Relaxed structures from a DFT study of Sn on Hf's site next to interstitial H in HfO2 (P21/c)

They can include metastable forms, forms that only their symmetry keeps from distorting, and reference structures, such as a clean host or a free molecule. Many lattices were held, and may come from another functional. Learned potentials proposed many of the starting structures, and made any amorphous part.

A supercell with the defect (1 H, 31 Hf, 64 O and 1 Sn atoms, charge +1), relaxed in r2SCAN:
97
Lattice="1.7293 0 -10.4475 9.3624 0 5.2101 -5.1136 -10.3633 0.0068" pbc="T T T"
O -1.387 -8.525 -9.505
Hf 0.386 -2.392 -9.362
H -1.78 -7.792 -8.989
Sn -2.53 -10.254 -8.844
O 4.388 -0.798 -8.689
O -0.785 -6.115 -8.631
O 1.066 -9 -7.938
O 1.042 -3.855 -7.938
O 1.572 -6.497 -7.738
O 1.542 -1.361 -7.717
O -1.756 -9.501 -7.006
O 3.366 -4.314 -7.018
Hf 5.087 -5.387 -6.756
Hf -0.03 -5.407 -6.742
Hf 5.101 -0.207 -6.741
Hf 2.194 -7.988 -6.303
Hf 2.188 -2.818 -6.289
Hf 7.298 -2.808 -6.326
O -1.208 -6.914 -6.017
O 3.928 -6.916 -6.048
O 3.916 -1.724 -6.045
O 5.769 -9.089 -5.365
O 0.616 -9.111 -5.328
O 0.616 -3.937 -5.324
O 5.729 -3.928 -5.338
O 1.114 -6.443 -5.122
O 6.247 -6.446 -5.122
O 1.108 -1.258 -5.104
O 6.231 -1.261 -5.123
O -2.198 -8.632 -4.378
O 2.928 -8.641 -4.414
O 8.044 -3.476 -4.432
O 2.927 -3.449 -4.401
Hf 4.647 -7.566 -4.152
Hf -0.461 -7.557 -4.13
Hf -0.46 -2.379 -4.128
Hf 4.653 -2.371 -4.142
Hf -3.366 -10.157 -3.682
Hf 1.754 -10.159 -3.699
Hf 1.754 -4.971 -3.696
Hf 6.865 -4.96 -3.707
O -1.639 -6.047 -3.415
O 3.491 -6.042 -3.437
O 3.481 -0.851 -3.423
O 8.591 -0.876 -3.428
O 5.304 -9.064 -2.751
O 0.187 -9.034 -2.717
O 5.303 -3.858 -2.733
O 0.187 -3.849 -2.717
O 5.803 -6.553 -2.52
O 0.676 -6.521 -2.509
O 0.675 -1.334 -2.489
O 5.79 -1.344 -2.514
O 2.494 -9.512 -1.799
O 2.493 -4.333 -1.79
O 7.614 -4.327 -1.817
O -2.638 -9.508 -1.736
Hf -0.899 -5.394 -1.532
Hf 4.226 -5.4 -1.54
Hf 4.222 -0.216 -1.529
Hf 9.319 -0.227 -1.525
Hf 1.333 -7.994 -1.108
Hf 6.424 -7.994 -1.061
Hf 1.331 -2.809 -1.092
Hf 6.437 -2.811 -1.099
O -2.049 -6.926 -0.781
O 3.058 -6.925 -0.838
O 3.062 -1.742 -0.83
O 8.166 -1.743 -0.822
O -0.262 -9.09 -0.1
O 4.856 -9.112 -0.119
O -0.242 -3.918 -0.108
O 4.865 -3.92 -0.12
O 0.289 -6.408 0.1
O 5.354 -6.431 0.097
O 0.231 -1.237 0.128
O 5.37 -1.242 0.094
O 2.045 -8.617 0.81
O 7.175 -3.451 0.802
O 2.06 -3.41 0.824
Hf -1.169 -7.508 1.09
Hf 3.775 -7.548 1.067
Hf 3.802 -2.364 1.069
Hf 0.9 -10.151 1.529
Hf 6.004 -4.956 1.509
Hf 0.912 -4.925 1.528
O 2.629 -6.019 1.784
O 7.738 -0.852 1.784
O 4.433 -9.016 2.479
O 4.437 -3.838 2.493
O 4.926 -6.511 2.703
O 4.916 -1.326 2.711
O 1.631 -9.506 3.429
O 6.74 -4.324 3.413
Hf 8.471 -0.208 3.692
Hf 5.55 -7.958 4.064
O 7.306 -1.738 4.394

A supercell with the defect (1 H, 31 Hf, 64 O and 1 Sn atoms, charge +1), relaxed in HSE06:
97
Lattice="1.7293 0 -10.4475 9.3624 0 5.2101 -5.1136 -10.3633 0.0068" pbc="T T T"
O -1.385 -8.541 -9.517
Hf 0.381 -2.391 -9.36
H -1.774 -7.809 -9.005
Sn -2.531 -10.26 -8.834
O 4.371 -0.818 -8.668
O -0.798 -6.134 -8.614
O 1.076 -9.003 -7.947
O 1.053 -3.857 -7.946
O 1.558 -6.497 -7.733
O 1.532 -1.36 -7.704
O -1.748 -9.488 -7.017
O 3.376 -4.296 -7.036
Hf 5.082 -5.387 -6.756
Hf -0.034 -5.408 -6.743
Hf 5.096 -0.209 -6.738
Hf 2.198 -7.989 -6.303
Hf 2.192 -2.82 -6.287
Hf 7.303 -2.808 -6.326
O -1.219 -6.896 -5.997
O 3.914 -6.895 -6.029
O 3.906 -1.708 -6.025
O 5.774 -9.079 -5.382
O 0.627 -9.109 -5.336
O 0.628 -3.936 -5.332
O 5.742 -3.926 -5.347
O 1.103 -6.445 -5.115
O 6.237 -6.447 -5.115
O 1.097 -1.26 -5.093
O 6.221 -1.262 -5.115
O 8.057 -3.494 -4.451
O 2.94 -8.66 -4.435
O -2.188 -8.646 -4.394
O 2.939 -3.467 -4.418
Hf 4.645 -7.567 -4.156
Hf -0.465 -7.556 -4.129
Hf -0.465 -2.377 -4.125
Hf 4.65 -2.371 -4.142
Hf -3.36 -10.156 -3.682
Hf 1.759 -10.158 -3.699
Hf 1.758 -4.972 -3.697
Hf 6.871 -4.961 -3.709
O -1.65 -6.064 -3.395
O 3.479 -6.06 -3.42
O 3.471 -0.867 -3.405
O 8.579 -0.895 -3.407
O 5.317 -9.071 -2.765
O 0.199 -9.036 -2.724
O 0.199 -3.851 -2.725
O 5.315 -3.861 -2.741
O 5.791 -6.554 -2.512
O 0.665 -6.519 -2.502
O 0.665 -1.331 -2.477
O 5.78 -1.343 -2.507
O -2.627 -9.491 -1.754
O 2.507 -9.493 -1.818
O 2.505 -4.315 -1.809
O 7.626 -4.31 -1.836
Hf -0.904 -5.394 -1.532
Hf 4.224 -5.402 -1.542
Hf 4.219 -0.216 -1.53
Hf 9.314 -0.228 -1.523
Hf 1.338 -7.994 -1.109
Hf 6.43 -7.993 -1.061
Hf 1.338 -2.811 -1.093
Hf 6.442 -2.812 -1.099
O -2.059 -6.909 -0.763
O 3.046 -6.907 -0.82
O 3.051 -1.723 -0.811
O 8.154 -1.724 -0.801
O -0.253 -9.085 -0.107
O 4.868 -9.11 -0.13
O -0.231 -3.912 -0.116
O 4.876 -3.918 -0.129
O 0.278 -6.409 0.109
O 5.343 -6.432 0.104
O 0.22 -1.228 0.145
O 5.359 -1.242 0.102
O 2.057 -8.636 0.79
O 7.188 -3.47 0.782
O 2.073 -3.429 0.804
Hf -1.173 -7.507 1.09
Hf 3.771 -7.547 1.065
Hf 3.798 -2.363 1.069
Hf 0.904 -10.15 1.529
Hf 6.008 -4.955 1.508
Hf 0.916 -4.924 1.528
O 2.617 -6.036 1.802
O 7.726 -0.87 1.804
O 4.446 -9.016 2.468
O 4.449 -3.839 2.485
O 4.915 -6.508 2.711
O 4.905 -1.324 2.718
O 1.642 -9.487 3.409
O 6.752 -4.305 3.394
Hf 8.467 -0.205 3.695
Hf 5.551 -7.958 4.06
O 7.296 -1.72 4.415

A supercell with the defect (1 H, 31 Hf, 64 O and 1 Sn atoms, charge +1), relaxed in PBEsol:
97
Lattice="1.7293 0 -10.4475 9.3624 0 5.2101 -5.1136 -10.3633 0.0068" pbc="T T T"
O -1.386 -8.51 -9.511
Hf 0.387 -2.388 -9.36
H -1.765 -7.748 -8.992
Sn -2.528 -10.245 -8.847
O 4.394 -0.796 -8.686
O -0.794 -6.127 -8.628
O 1.068 -9 -7.935
O 1.042 -3.856 -7.936
O 1.571 -6.497 -7.739
O 1.537 -1.366 -7.719
O -1.751 -9.499 -7.003
O 3.368 -4.313 -7.02
Hf 5.089 -5.393 -6.755
Hf -0.028 -5.414 -6.742
Hf 5.105 -0.213 -6.737
Hf 2.192 -7.993 -6.303
Hf 2.186 -2.824 -6.29
Hf 7.296 -2.815 -6.326
O -1.211 -6.913 -6.014
O 3.926 -6.917 -6.046
O 3.913 -1.724 -6.043
O 5.77 -9.092 -5.363
O 0.617 -9.112 -5.326
O 0.616 -3.939 -5.323
O 5.729 -3.929 -5.337
O 1.113 -6.443 -5.123
O 6.245 -6.445 -5.124
O 1.108 -1.258 -5.106
O 6.231 -1.261 -5.123
O -2.196 -8.632 -4.379
O 2.93 -8.642 -4.416
O 8.047 -3.479 -4.434
O 2.928 -3.45 -4.402
Hf 4.648 -7.561 -4.151
Hf -0.459 -7.553 -4.129
Hf -0.458 -2.375 -4.128
Hf 4.654 -2.366 -4.142
Hf -3.368 -10.152 -3.683
Hf 1.751 -10.154 -3.698
Hf 1.751 -4.967 -3.697
Hf 6.862 -4.956 -3.708
O -1.641 -6.047 -3.413
O 3.488 -6.042 -3.436
O 3.478 -0.852 -3.421
O 8.587 -0.877 -3.426
O 5.3 -9.059 -2.743
O 0.187 -9.034 -2.715
O 5.303 -3.857 -2.731
O 0.188 -3.848 -2.716
O 5.802 -6.553 -2.521
O 0.676 -6.522 -2.511
O 0.674 -1.336 -2.492
O 5.789 -1.345 -2.516
O 2.496 -9.513 -1.799
O 2.495 -4.334 -1.792
O 7.617 -4.327 -1.821
O -2.635 -9.507 -1.74
Hf -0.897 -5.4 -1.531
Hf 4.228 -5.405 -1.54
Hf 4.224 -0.221 -1.529
Hf 9.321 -0.232 -1.524
Hf 1.331 -7.999 -1.108
Hf 6.421 -7.998 -1.061
Hf 1.328 -2.814 -1.093
Hf 6.435 -2.817 -1.1
O -2.048 -6.926 -0.78
O 3.056 -6.926 -0.836
O 3.059 -1.741 -0.828
O 8.164 -1.745 -0.821
O -0.262 -9.091 -0.098
O 4.856 -9.114 -0.115
O -0.242 -3.919 -0.107
O 4.865 -3.921 -0.119
O 0.291 -6.407 0.098
O 5.353 -6.43 0.096
O 0.228 -1.241 0.122
O 5.37 -1.242 0.092
O 2.045 -8.617 0.809
O 7.178 -3.452 0.799
O 2.063 -3.411 0.822
Hf -1.163 -7.508 1.09
Hf 3.777 -7.544 1.068
Hf 3.805 -2.361 1.068
Hf 0.897 -10.147 1.528
Hf 6.002 -4.952 1.509
Hf 0.91 -4.92 1.528
O 2.626 -6.019 1.786
O 7.735 -0.853 1.785
O 4.432 -9.016 2.482
O 4.438 -3.838 2.495
O 4.925 -6.512 2.701
O 4.916 -1.328 2.709
O 1.633 -9.507 3.427
O 6.742 -4.324 3.411
Hf 8.472 -0.214 3.691
Hf 5.55 -7.962 4.064
O 7.303 -1.739 4.396

A supercell with the defect (1 H, 31 Hf, 64 O and 1 Sn atoms, charge +1), relaxed in RPBE:
97
Lattice="1.7293 0 -10.4475 9.3624 0 5.2101 -5.1136 -10.3633 0.0068" pbc="T T T"
O -1.395 -8.489 -9.472
Hf 0.391 -2.392 -9.364
H -1.792 -7.743 -8.968
Sn -2.53 -10.246 -8.852
O -0.763 -6.08 -8.665
O 4.419 -0.752 -8.731
O 1.052 -8.995 -7.926
O 1.026 -3.852 -7.928
O 1.591 -6.5 -7.745
O 1.553 -1.371 -7.731
O -1.778 -9.538 -6.967
O 3.342 -4.355 -6.98
Hf 5.092 -5.389 -6.757
Hf -0.027 -5.408 -6.743
Hf 5.104 -0.207 -6.743
Hf 2.191 -7.989 -6.302
Hf 2.184 -2.82 -6.289
Hf 7.294 -2.809 -6.326
O -1.185 -6.953 -6.053
O 3.958 -6.96 -6.086
O 3.938 -1.761 -6.084
O 0.602 -9.116 -5.318
O 5.766 -9.101 -5.342
O 0.6 -3.942 -5.313
O 5.713 -3.933 -5.328
O 1.129 -6.438 -5.131
O 6.262 -6.441 -5.133
O 1.124 -1.254 -5.117
O 6.245 -1.258 -5.134
O 2.903 -8.602 -4.375
O 2.901 -3.411 -4.364
O 8.02 -3.439 -4.397
O -2.224 -8.593 -4.341
Hf 4.649 -7.565 -4.151
Hf -0.458 -7.558 -4.132
Hf -0.456 -2.379 -4.131
Hf 4.654 -2.371 -4.144
Hf -3.371 -10.157 -3.682
Hf 1.749 -10.16 -3.698
Hf 1.75 -4.972 -3.695
Hf 6.86 -4.957 -3.706
O -1.614 -6.008 -3.453
O 3.517 -6.002 -3.475
O 3.504 -0.814 -3.46
O 8.615 -0.838 -3.466
O 5.286 -9.055 -2.733
O 0.171 -9.03 -2.708
O 5.287 -3.852 -2.722
O 0.173 -3.844 -2.707
O 5.822 -6.558 -2.531
O 0.691 -6.527 -2.52
O 0.69 -1.34 -2.502
O 5.804 -1.349 -2.526
O 2.466 -9.555 -1.759
O 2.467 -4.374 -1.75
O 7.588 -4.364 -1.78
O -2.66 -9.544 -1.703
Hf -0.896 -5.395 -1.533
Hf 4.229 -5.4 -1.54
Hf 4.224 -0.216 -1.531
Hf 9.323 -0.229 -1.527
Hf 1.331 -7.995 -1.108
Hf 6.418 -7.995 -1.059
Hf 1.326 -2.809 -1.091
Hf 6.432 -2.81 -1.098
O 3.086 -6.968 -0.876
O 3.086 -1.782 -0.869
O 8.192 -1.785 -0.861
O -2.026 -6.96 -0.814
O -0.274 -9.098 -0.092
O 4.84 -9.119 -0.104
O -0.258 -3.926 -0.098
O 4.849 -3.925 -0.11
O 0.306 -6.404 0.089
O 5.368 -6.425 0.086
O 0.243 -1.241 0.109
O 5.385 -1.239 0.083
O 2.017 -8.575 0.85
O 7.149 -3.41 0.84
O 2.032 -3.366 0.864
Hf -1.16 -7.509 1.089
Hf 3.779 -7.549 1.067
Hf 3.803 -2.364 1.067
Hf 0.896 -10.152 1.529
Hf 6 -4.955 1.51
Hf 0.91 -4.925 1.53
O 2.656 -5.979 1.746
O 7.764 -0.812 1.745
O 4.415 -9.013 2.494
O 4.421 -3.833 2.503
O 4.942 -6.517 2.69
O 4.93 -1.331 2.699
O 6.714 -4.364 3.45
O 1.606 -9.547 3.468
Hf 8.474 -0.21 3.69
Hf 5.552 -7.959 4.067
O 7.328 -1.777 4.355
